Relaxed structures from a DFT study of these cases:
- the reaction OH* + Hthd → thd* + H2O (Hthd = 2,2,6,6-tetramethyl-3,5-heptanedione (enol)) on methylated amorphous SiO2 (a model of SiOCH), with 2.8 Si-CH3 and 1.4 OH per nm²
- the reaction Hthd → thd* + H* (by O-H scission, opening one of the surface's Si-O bonds; Hthd = 2,2,6,6-tetramethyl-3,5-heptanedione (enol)) on methylated amorphous SiO2 (a model of SiOCH), with 2.8 Si-CH3 and 1.4 OH per nm²
- 2,2,6,6-tetramethyl-3,5-heptanedione (enol) adsorbed on methylated amorphous SiO2 (a model of SiOCH), with 2.8 Si-CH3 and 1.4 OH per nm²

They can include metastable forms and reference structures, such as a clean host or a free molecule. Learned potentials proposed many of the starting structures, and made any amorphous part.

A slab (C15H38O57Si29), relaxed in r2SCAN+rVV10 with the first 34 atoms held:
139
Lattice="12.0481 0 0 -0.1842 12.0409 0 0 0 35" pbc="T T F"
H 6.495 8.504 6
H 1.397 2.37 6.221
H 5.891 4.253 6.189
H 11.44 11.547 6.236
O 0.269 11.591 6.618
O 0.771 2.226 6.933
O 8.161 3.645 7.092
H 10.633 4.226 7.212
Si 6.606 3.958 7.436
Si 6.571 8.685 7.449
Si 0.771 0.764 7.654
O 7.192 10.182 7.743
H 2.94 4.14 7.884
Si 9.444 3.98 8.027
O 5.941 2.668 8.147
O 7.549 7.546 8.092
O 5.076 8.57 8.086
O 2.237 0.405 8.21
O 6.488 5.182 8.481
O 9.145 0.083 8.704
O 11.695 0.874 8.784
O 9.067 5.368 8.81
O 3.884 10.753 8.875
O 9.703 2.679 8.951
Si 7.654 6.183 8.968
Si 7.948 10.878 9.001
Si 3.326 0.06 9.346
Si 10.2 1.178 9.301
Si 4.285 9.267 9.312
O 8.806 9.659 9.647
O 2.968 8.441 9.835
O 6.863 11.426 10.101
O 5.329 9.28 10.562
O 2.308 11.819 10.685
Si 2.999 4.29 9.337
O 3.012 5.887 9.472
O 4.479 1.157 9.662
Si 5.369 2.513 9.672
O 4.366 3.729 9.995
O 1.772 3.614 10.163
O 7.298 6.468 10.512
Si 2.85 7.022 10.577
O 6.543 2.631 10.807
O 10.294 1.056 10.899
Si 9.192 9.492 11.22
O 1.41 6.794 11.291
O 10.663 10.041 11.508
O 11.719 3.179 11.615
O 4.131 7.034 11.585
Si 1.282 3.301 11.682
O 9.01 7.975 11.724
Si 7.077 11.476 11.713
O 9.052 3.125 11.915
Si 7.669 7.093 11.945
Si 4.967 8.401 11.916
Si 10.451 2.239 11.998
Si 2.001 0.303 12.122
O 7.9 0.85 12.105
Si 7.572 2.423 12.054
O 8.156 10.356 12.102
O 2.008 1.935 12.211
O 0.306 11.861 12.298
O 6.403 7.961 12.518
O 1.661 4.571 12.657
Si 1.151 6.123 12.749
O 5.827 11.278 12.722
Si 11.453 10.627 12.787
O 3.982 9.247 12.879
O 7.989 5.952 13.019
O 0.354 9.383 13.22
O 11.681 6.154 13.332
O 2.713 11.613 13.262
O 10.702 1.658 13.447
O 7.028 2.8 13.537
H 9.232 3.872 13.826
O 1.925 7.161 13.753
Si 3.353 10.286 13.952
O 10.497 11.207 13.963
Si 1.147 8.498 14.317
Si 5.958 11.265 14.382
H 7.05 9.121 14.503
Si 8.475 5.798 14.563
Si 10.337 0.62 14.713
O 9.137 4.31 14.684
H 2.574 1.546 14.814
H 8.251 10.38 14.774
O 6.284 0.728 14.926
O 8.831 1.241 14.922
Si 7.37 1.937 14.92
Si 11.269 6.538 14.893
O 9.679 6.857 14.911
O 2.279 9.497 14.894
O 4.517 10.762 14.944
C 7.226 10.086 14.98
H 1.447 2.871 15.127
O 0.029 7.914 15.334
H 6.203 5.535 15.437
O 11.709 1.267 15.561
C 2.213 2.239 15.573
H 6.803 7.182 15.643
H 11.413 4.241 15.75
C 7.077 6.127 15.71
H 3.054 2.869 15.871
H 0.834 5.176 16.108
C 11.791 5.215 16.059
H 7.101 9.967 16.058
O 9.764 11.662 16.245
C 0.423 0.722 16.469
C 7.066 2.851 16.487
H 6.116 3.386 16.467
H 9.125 9.046 16.609
H 2.806 11.774 16.635
H 7.863 3.547 16.732
H 7.333 5.914 16.748
C 1.693 1.485 16.798
H 11.422 5.427 17.065
C 10.562 11.236 17.139
C -0.15 11.653 17.19
C 2.791 0.555 17.323
H 7.005 2.099 17.278
H 10.665 8.487 17.252
H 3.715 1.127 17.428
C 9.716 8.952 17.518
H 0.504 3.15 17.573
H 7.952 11.085 17.789
C 1.304 2.488 17.904
H 0.513 11.255 17.936
H 2.175 3.1 18.15
H 9.187 8.298 18.215
C 9.952 10.317 18.186
H 2.549 0.14 18.304
C 8.616 10.925 18.636
H 0.98 1.967 18.806
H 11.793 9.632 19.141
H 8.772 11.886 19.132
H 8.131 10.25 19.343
C 10.857 10.127 19.403
H 11.088 11.078 19.889
H 10.346 9.494 20.13
